Relaxed structures: amorphous Sn79Al8Ga8Zn5 oxide

A learned potential made each cell by melting and quenching, and DFT then relaxed it at 0 K.

A cell of the glass, with its volume free (Al3Ga3O65Sn27Zn2), relaxed in r2SCAN+rVV10:
100
Lattice="10.8157 0 0 0 10.8157 0 0 0 10.8157" pbc="T T T"
O 5.958 5.18 0.083
O 0.982 7.151 0.091
O 9.101 5.917 0.17
O 5.38 10.027 0.408
O 4.036 7.341 0.674
Al 3.304 1.939 0.931
Ga 0.027 5.705 0.873
Sn 7.343 9.78 0.935
Sn 0.321 8.757 1.176
Sn 3.72 9.253 1.33
O 0.458 0.076 1.424
O 3.245 0.326 1.547
O 9.277 9.479 1.518
Sn 4.216 5.397 1.624
O 6.996 7.815 1.598
O 0.373 4.235 1.812
O 3.632 3.164 2.196
O 8.744 2.053 2.339
O 1.968 8.709 2.363
O 10.697 7.032 2.487
Sn 9.769 0.405 2.693
O 5.865 5.668 2.738
O 2.762 5.768 2.846
O 7.379 10.573 2.773
Sn 9.947 3.462 3.032
O 4.718 8.739 2.974
O 0.437 1.859 3.446
O 6.153 2.616 3.421
O 8.547 4.951 3.49
Sn 6.315 7.562 3.505
Al 6.483 0.917 3.675
Sn 1.702 7.13 3.731
O 4.71 0.552 3.983
Sn 4.072 2.48 3.998
O 8.289 7.944 4.085
Sn 6.645 4.425 4.232
Sn 9.64 6.547 4.441
O 9.826 10.318 4.437
O 0.528 5.493 4.636
Ga 4.368 9.607 4.66
O 4.664 4.249 4.765
O 3.138 8.004 4.922
O 0.278 8.057 5.008
O 6.136 9.001 4.953
O 9.762 3.032 5.056
O 6.337 6.248 5.142
O 7.248 0.636 5.255
O 2.554 2.932 5.296
Sn 0.733 2.189 5.421
Sn 8.072 9.571 5.371
O 1.359 0.341 5.747
Al 0.202 9.691 5.821
O 7.159 3.501 5.973
O 8.76 5.713 6.196
O 4.703 2.046 6.44
O 2.854 5.744 6.515
O 3.924 9.8 6.483
Sn 3.918 4.028 6.62
Zn 0.947 5.47 6.566
Sn 9.035 3.764 6.762
O 9.543 9.954 6.808
Sn 6.629 1.674 6.88
Sn 3.518 7.676 6.877
O 7.781 8.29 6.955
O 0.435 3.537 7.117
Sn 6.814 6.511 7.087
O 1.319 9.254 7.274
O 8.635 1.831 7.395
Sn 2.604 0.091 7.476
O 5.25 7.521 7.689
O 5.421 4.815 7.777
O 10.766 6.508 7.819
O 6.772 10.793 8.146
O 1.191 1.239 8.36
O 3.161 3.483 8.42
Sn 8.465 9.417 8.508
O 8.883 4.006 8.727
O 2.654 7.521 8.668
O 7.754 6.293 8.819
Sn 0.757 8.085 8.834
O 6.422 2.471 8.853
O 3.754 0.125 9.054
Ga 9.627 5.701 9.125
Sn 1.234 3.239 9.151
Sn 8.532 1.944 9.435
O 9.484 0.081 9.489
O 9.749 8.219 9.5
Sn 4.984 3.925 9.572
Sn 5.535 0.611 9.741
O 0.56 4.957 9.846
O 7.293 8.685 10.03
O 10.314 2.385 10.206
Zn 2.806 6.481 10.214
O 1.304 9.565 10.239
Sn 0.541 0.619 10.288
O 1.914 2.118 10.717
O 4.719 2.241 10.705
O 3.417 4.727 10.713
Sn 7.261 6.715 10.723
O 7.341 0.858 10.772

A cell of the glass, with its volume free (Al3Ga3O66Sn28Zn), relaxed in r2SCAN+rVV10:
101
Lattice="10.9195 0 0 0 10.9195 0 0 0 10.9195" pbc="T T T"
Sn 4.557 1.209 0.12
O 2.908 2.396 0.246
O 9.079 0.55 0.354
Sn 4.734 8.119 0.651
O 1.425 0.252 0.77
O 0.771 6.721 0.919
Ga 1.27 2.138 1.011
O 9.507 5.079 1.004
Sn 6.308 4.106 1.328
Sn 9.708 7.074 1.265
O 2.931 8.822 1.304
O 9.545 8.989 1.511
O 5.101 2.529 1.649
O 4.173 0.02 1.842
O 4.162 6.536 1.821
O 10.532 2.29 1.887
Sn 8.788 1.234 2.21
O 7.261 5.798 2.161
Sn 2.167 7.229 2.23
O 7.813 3.052 2.332
O 5.817 8.484 2.341
Sn 2.23 10.458 2.491
O 2.221 2.2 2.829
Sn 8.911 4.642 2.968
Sn 5.715 10.459 3.022
O 7.574 10.872 2.98
O 5.342 4.526 3.143
O 1.25 8.751 3.198
Sn 5.654 6.558 3.321
O 9.563 6.596 3.311
O 0.438 0.173 3.48
Sn 4.171 2.886 3.522
O 1.959 5.975 3.647
O 10.732 4.111 3.833
Sn 0.413 2.157 3.85
O 4.849 1.107 4.147
O 9.3 1.69 4.157
O 7.013 7.297 4.692
O 2.678 10.438 4.679
O 5.347 9.714 4.793
O 3.369 4.033 4.915
O 8.355 4.353 4.886
Ga 8.861 7.443 4.858
O 4.461 7.026 4.974
Sn 0.718 9.69 4.971
O 9.623 9.111 5.063
Sn 2.582 6.34 5.458
Al 4.18 0.095 5.606
Sn 8.013 2.317 5.596
O 6.163 2.905 5.614
O 1.093 2.125 5.71
Sn 10.236 4.622 5.763
O 1.336 8.024 5.947
O 1.198 5.016 6.093
Sn 5.845 8.279 6.123
Ga 2.331 3.386 6.3
O 9.458 6.363 6.34
O 7.79 0.527 6.433
O 3.767 1.576 6.553
O 10.796 10.861 6.636
O 9.632 2.945 6.687
Sn 8.96 9.939 6.897
O 7.724 8.321 7.052
O 4.899 9.977 7.066
Sn 5.202 2.783 7.347
O 2.804 6.641 7.467
Sn 0.146 1.691 7.62
O 3.573 4.009 7.578
O 10.192 8.556 7.811
O 5.273 7.476 7.852
O 1.137 3.386 7.967
O 5.899 4.801 7.958
Sn 1.22 7.933 8.021
O 7.041 2.568 8.325
Sn 9.164 6.921 8.334
O 2.416 9.437 8.365
Sn 4.286 5.834 8.666
Sn 4.419 9.151 8.818
O 0.235 6.371 8.866
O 8.615 10.45 8.922
O 1.499 1.109 9.034
O 8.643 5.042 8.957
O 9.735 2.106 9.173
O 4.515 2.255 9.238
Al 6.994 4.229 9.235
Sn 2.594 3.016 9.29
Sn 7.875 1.285 9.671
O 3.025 4.895 9.943
O 3.7 7.435 9.922
Al 1.849 10.514 9.912
O 0.524 9.332 9.98
O 3.643 10.588 10.115
O 8.942 7.638 10.247
O 5.868 8.994 10.244
Sn 9.745 3.842 10.265
Zn 1.361 5.673 10.335
O 5.933 4.962 10.507
Sn 9.589 9.624 10.535
O 7.848 3.232 10.643
O 0.735 3.667 10.711
O 6.453 0.756 10.914

A cell of the glass, with its volume free (Al3Ga3O67Sn28Zn2), relaxed in r2SCAN+rVV10:
103
Lattice="10.838 0 0 0 10.838 0 0 0 10.838" pbc="T T T"
O 3.478 8.531 0.119
O 5.768 10.329 0.144
Sn 1.601 3.842 0.34
O 0.569 8.372 0.32
Al 10.458 1.097 0.363
O 1.948 5.846 0.849
Sn 3.856 6.663 0.831
Sn 3.881 1.698 0.945
Sn 10.745 6.566 0.911
O 5.977 7.542 0.881
Sn 2.033 9.689 0.949
O 5.108 5.035 1.036
O 10.647 4.555 1.083
O 7.921 3.907 1.282
Sn 6.976 5.782 1.266
O 0.796 0.206 1.556
O 5.469 2.472 1.735
O 8.8 6.479 1.699
Sn 6.828 9.236 1.672
O 10.221 2.022 1.86
O 2.364 2.689 1.893
O 3.673 0.098 2.079
O 7.37 0.306 2.281
Sn 9.548 3.719 2.588
O 2.412 8.923 2.743
O 3.483 6.529 2.86
O 0.018 7.209 2.889
O 8.346 8.884 3.012
Sn 1.148 1.581 3.106
Sn 6.494 1.89 3.259
O 6.762 6.318 3.285
O 5.395 8.808 3.25
Zn 8.999 10.798 3.257
O 8.402 2.389 3.744
O 0.48 3.502 3.69
Sn 8.843 7.038 3.682
Sn 1.752 7.515 3.895
Sn 3.936 10.077 3.867
O 10.61 0.474 4.015
O 9.013 5.002 4.105
Sn 5.015 6.893 4.104
O 2.185 0.132 4.389
O 5.492 0.575 4.409
O 6.3 3.599 4.494
O 2.604 2.499 4.667
Sn 1.895 4.319 4.901
O 1.088 6.086 5.044
O 3.557 8.137 5.03
O 3.804 5.057 5.088
Al 0.524 10.427 5.338
Sn 8.176 3.614 5.431
O 1.109 8.735 5.543
O 9.211 7.599 5.553
O 5.744 6.487 5.914
O 9.64 10.449 5.975
O 9.845 2.93 6.231
Sn 5.317 4.222 6.152
O 3.979 10.446 6.219
Sn 2.943 1.435 6.308
O 7.563 1.642 6.288
O 6.732 9.373 6.264
Sn 5.951 0.466 6.481
O 4.842 2.211 6.469
O 1.244 0.373 6.739
Zn 0.095 7.048 6.673
O 1.633 4.109 6.899
Sn 2.805 8.762 6.879
Sn 8.675 9.003 6.943
Ga 9.256 1.155 6.982
O 7.206 4.501 6.97
Ga 6.009 7.825 7.111
O 9.93 5.518 7.379
O 2.002 7.024 7.489
O 4.455 4.462 7.937
Sn 10.682 3.725 7.97
O 7.574 7.542 8.043
O 10.259 8.521 8.048
O 4.532 8.319 8.06
O 2.754 1.921 8.205
Sn 2.664 5.352 8.243
O 8.356 10.691 8.178
O 10.466 1.757 8.283
O 5.685 0.108 8.515
O 2.462 9.768 8.569
Sn 8.451 5.831 8.702
Sn 1.334 0.73 8.853
O 9.088 3.969 9.317
O 1.139 4.653 9.342
Sn 4.312 9.795 9.533
O 3.887 5.945 9.765
Sn 7.355 0.197 9.862
O 6.438 2.676 9.862
Sn 5.18 4.254 9.885
Ga 9.986 8.833 9.895
O 6.925 5.404 9.989
O 10.83 10.582 10.003
O 9.61 6.866 10.057
O 0.849 2.148 10.418
O 3.028 0.318 10.489
Al 8.034 3.143 10.482
O 3.529 3.241 10.498
O 8.699 1.493 10.639
O 8.303 9.452 10.796

A cell of the glass, with its volume free (Al2Ga2O64Sn28Zn2), relaxed in r2SCAN+rVV10:
98
Lattice="10.728 0 0 0 10.728 0 0 0 10.728" pbc="T T T"
O 4.921 4.892 0.066
O 10.314 3.776 0.211
O 1.301 6.537 0.194
O 8.612 0.277 0.317
O 2.546 4.04 0.301
O 3.867 7.485 0.406
O 8.748 5.89 0.503
O 4.889 1.909 0.624
O 7.041 8.654 0.572
Sn 7.058 1.652 0.776
O 3.865 10.316 0.803
Ga 2.552 8.953 0.907
Sn 10.619 5.62 1.301
Sn 10.232 0.81 1.352
Sn 4.229 3.664 1.542
Sn 8.095 7.484 1.659
O 1.033 10.082 1.732
Ga 4.916 6.85 1.806
O 10.07 7.709 1.78
O 6.606 6.167 2.007
Al 4.538 0.636 2.136
O 8.634 2.161 2.052
O 6.194 3.339 2.114
O 0.9 1.992 2.156
O 6.354 0.61 2.431
O 3.829 5.447 2.49
O 2.364 7.965 2.648
O 3.651 2.177 2.792
O 9.356 4.954 2.808
O 1.137 5.12 2.808
Sn 7.451 4.528 2.968
O 9.328 10.481 2.958
Sn 0.084 9.068 3.133
Al 2.387 6.201 3.264
O 5.079 7.894 3.437
O 3.518 10.513 3.404
Sn 2.054 1.258 3.716
Sn 7.928 1.244 3.755
O 8.07 7.484 3.819
Zn 10.676 4.036 3.997
O 0.375 7.579 4.35
Sn 3.397 8.71 4.289
O 8.084 3.204 4.434
O 0.962 10.38 4.571
O 6.503 5.207 4.658
O 0.958 2.58 4.818
O 2.977 6.686 4.843
Sn 6.337 7.215 4.958
O 6.427 1.141 5.149
Sn 9.483 7.221 5.396
O 8.969 0.958 5.539
O 9.717 5.085 5.468
O 3.275 1.388 5.686
O 6.233 9.102 5.669
O 9.093 9.167 5.805
Sn 7.866 4.383 6.116
O 1.589 4.826 6.124
O 3.229 9.23 6.132
O 3.865 3.808 6.193
Sn 10.507 10.559 6.277
Sn 5.065 2.061 6.438
O 7.781 6.575 6.424
Sn 2.057 2.788 6.523
Sn 7.443 10.527 6.457
O 4.966 7.043 6.565
Sn 3.335 5.809 6.67
O 6.444 3.443 7.105
O 10.576 6.992 7.055
O 0.978 1.141 7.28
Sn 4.817 9.076 7.297
O 5.61 0.284 7.365
Sn 0.055 5.014 7.358
O 9.124 3.873 7.725
O 0.549 9.385 7.742
O 8.584 10.692 8.049
O 1.322 3.594 8.323
Zn 7.626 7.183 8.314
O 2.174 6.715 8.356
O 4.662 2.377 8.536
O 4.148 5.235 8.459
O 6.449 8.699 8.453
O 3.555 9.941 8.692
O 7.149 5.447 8.918
Sn 1.521 10.651 8.921
Sn 5.694 4.055 9.039
Sn 0.335 7.662 8.965
O 10.332 5.704 9.177
O 9.094 8.138 9.334
Sn 4.471 0.681 9.74
O 2.59 1.41 9.734
Sn 8.752 4.516 9.73
Sn 7.826 9.712 9.701
O 6.386 0.383 10.024
O 0.165 1.103 10.131
O 7.303 3.135 10.124
Sn 3.07 5.893 10.076
O 1.4 9.018 10.125
Sn 1.215 2.821 10.206

A cell of the glass, with its volume free (Al3Ga3O65Sn27Zn2), relaxed in r2SCAN+rVV10:
100
Lattice="10.7198 0 0 0 10.7198 0 0 0 10.7198" pbc="T T T"
O 10.138 7.245 0.172
O 9.43 1.83 0.297
O 6.068 0.566 0.385
Sn 10.461 5.274 0.417
O 9.731 9.754 0.531
Sn 2.46 3.502 0.563
O 2.26 7.904 0.589
Sn 7.56 1.818 1.146
O 1.454 10.401 1.083
Al 4.549 1.459 1.193
Sn 0.526 8.592 1.317
O 3.643 4.935 1.453
O 6.358 5.429 1.542
O 4.851 7.64 1.457
O 0.683 3.86 1.612
O 4.18 10.458 1.578
O 7.767 7.975 1.761
Sn 6.146 9.37 1.77
O 9.161 5.013 2.039
O 3.068 2.291 2.145
O 5.779 2.54 2.051
Sn 3.082 6.831 2.094
O 7.565 0.1 2.39
O 0.902 6.694 2.356
Sn 5.087 4.33 2.82
Sn 7.705 6.287 2.838
O 8.594 2.371 2.891
Sn 10.17 3.587 3.233
Ga 3.53 9.897 3.178
O 0.03 9.104 3.317
O 2.718 8.293 3.515
O 0.489 1.74 3.58
O 5.318 9.589 3.626
O 3.946 5.993 3.755
O 6.75 4.701 3.932
Sn 2.329 2.422 4.025
Ga 0.184 7.326 3.963
O 2.604 0.359 4.238
Sn 8.187 0.832 4.177
O 9.266 6.5 4.214
O 4.083 3.407 4.396
O 6.802 7.426 4.417
O 1.031 4.204 4.524
Sn 0.685 10.516 4.622
O 6.837 1.938 5.142
O 9.236 3.904 5.07
Ga 3.159 6.965 5.142
O 7.606 10.03 5.267
O 9.782 0.531 5.447
O 1.241 6.933 5.409
Sn 5.895 9.016 5.444
Sn 7.265 3.836 5.688
Sn 8.172 7.102 5.871
O 9.739 8.516 5.941
O 4.089 8.318 6.017
O 2.427 2.368 6.13
Sn 10.706 4.666 6.313
O 1.471 9.619 6.267
O 5.034 10.707 6.291
Sn 3.841 3.803 6.405
O 6.914 5.628 6.606
O 3.526 5.738 6.603
Al 6.162 1.325 6.866
O 5.611 3.137 6.868
O 7.149 8.408 7.044
O 9.372 6.049 7.109
Sn 0.533 7.908 7.221
Sn 8.684 9.962 7.182
O 7.979 1.117 7.321
Sn 3.376 9.799 7.286
O 0.028 3.107 7.525
O 8.158 3.565 7.522
O 0.94 5.87 7.699
Sn 1.636 2.135 8.118
O 2.284 8.049 8.242
O 3.005 3.782 8.291
O 2.486 0.43 8.405
O 5.638 1.17 8.534
Sn 7.837 5.248 8.512
O 9.873 8.742 8.475
Sn 2.708 5.875 8.6
O 10.411 0.848 8.682
Sn 8.948 2.292 8.863
O 4.578 9.498 8.888
O 7.802 10.103 9.104
Zn 5.516 2.967 9.351
O 6.018 4.916 9.353
Al 6.024 10.423 9.477
O 9.398 4.453 9.654
O 4.096 6.734 9.678
O 7.666 6.823 9.708
O 1.322 2.288 10.136
O 7.349 2.709 10.072
Zn 3.446 8.636 10.084
Sn 8.551 8.54 10.186
O 1.664 5.163 10.301
Sn 0.218 0.63 10.642
O 4.071 2.527 10.572
Sn 5.819 6.552 10.636
O 6.365 8.792 10.553

A cell of the glass, with its volume free (Al3Ga3O66Sn28Zn), relaxed in r2SCAN+rVV10:
101
Lattice="10.7516 0 0 0 10.7516 0 0 0 10.7516" pbc="T T T"
O 6.262 1.153 0.024
O 9.382 9.213 0.021
Sn 1.956 0.205 0.248
O 1.718 2.217 0.192
O 3.773 7.383 0.265
Sn 1.74 7.583 0.414
O 6.167 8.977 0.447
O 7.901 4.013 0.54
O 6.137 6.154 0.786
O 9.104 6.493 0.96
Sn 5.138 10.503 1.054
Sn 7.664 2.086 1.157
Sn 1.999 3.98 1.237
O 0.217 0.524 1.522
O 4.073 4.269 1.543
Ga 9.544 4.647 1.467
O 3.182 10.026 1.715
O 2.02 6.06 1.812
O 7.823 0.202 1.94
Sn 4.302 6.23 1.877
Sn 9.694 9.667 1.92
O 0.573 8.279 2.054
O 4.609 1.275 2.253
Sn 7.535 6.702 2.257
O 0.34 3.986 2.421
O 9.141 2.48 2.565
O 2.429 2.698 2.812
O 6.536 2.989 2.802
O 8.155 8.506 2.817
Sn 0.485 1.983 3.024
O 8.5 5.116 3.052
O 3.408 7.671 3.13
Sn 4.509 3.047 3.185
O 5.743 6.693 3.206
O 5.532 9.779 3.242
Sn 3.636 0.055 3.621
Sn 1.485 7.286 3.573
O 1.67 0.265 3.729
O 9.615 10.269 3.858
Sn 7.505 10.364 3.855
Sn 8.09 3.315 4.154
O 4.196 4.71 4.251
Ga 4.844 8.136 4.293
O 4.239 1.668 4.785
O 1.151 5.801 4.782
O 10.625 1.692 4.903
O 7.593 1.469 4.979
O 0.835 8.495 5.028
O 3.818 9.463 5.161
Sn 0.432 10.523 5.232
O 7.067 4.562 5.377
O 6.259 7.644 5.362
O 9.468 3.934 5.572
Sn 2.702 5.052 5.76
Sn 5.557 5.732 5.797
O 3.839 6.786 5.752
O 7.197 9.963 5.77
O 1.969 3.179 5.887
O 8.941 7.374 6.073
Sn 3.239 1.797 6.541
Zn 0.031 2.812 6.471
O 2.019 0.194 6.553
Sn 8.614 5.373 6.649
Al 7.602 0.689 6.707
O 4.498 4.28 6.799
O 10.244 9.824 6.814
Sn 0.08 7.828 6.892
Sn 7.271 8.309 6.987
Sn 3.418 9.356 7.139
O 6.906 6.265 7.323
O 4.488 0.364 7.418
O 9.145 1.353 7.454
O 10.438 5.859 7.475
O 1.959 8.137 7.617
O 2.294 5.322 7.752
O 6.735 1.783 7.896
O 5.186 8.559 8.036
O 7.712 9.98 8.144
O 0.229 3.198 8.341
O 3.392 2.479 8.448
O 8.186 4.211 8.428
Al 8.28 2.446 8.55
O 9.726 8.215 8.572
Sn 3.864 4.455 8.75
Sn 9.646 10.244 8.771
Sn 0.711 5.038 9.004
Sn 5.118 1.506 9.09
O 5.151 5.931 9.127
O 0.44 0.55 9.443
O 7.595 7.013 9.624
O 5.479 3.501 9.651
Sn 6.894 5.034 9.849
Sn 5.532 7.729 9.862
Ga 0.024 2.299 9.98
O 8.873 1.817 10.13
O 0.312 6.71 10.097
O 3.917 0.269 10.185
O 2.442 4.814 10.185
Al 9.309 7.49 10.178
O 1.682 9.214 10.165
O 10.643 4.114 10.705
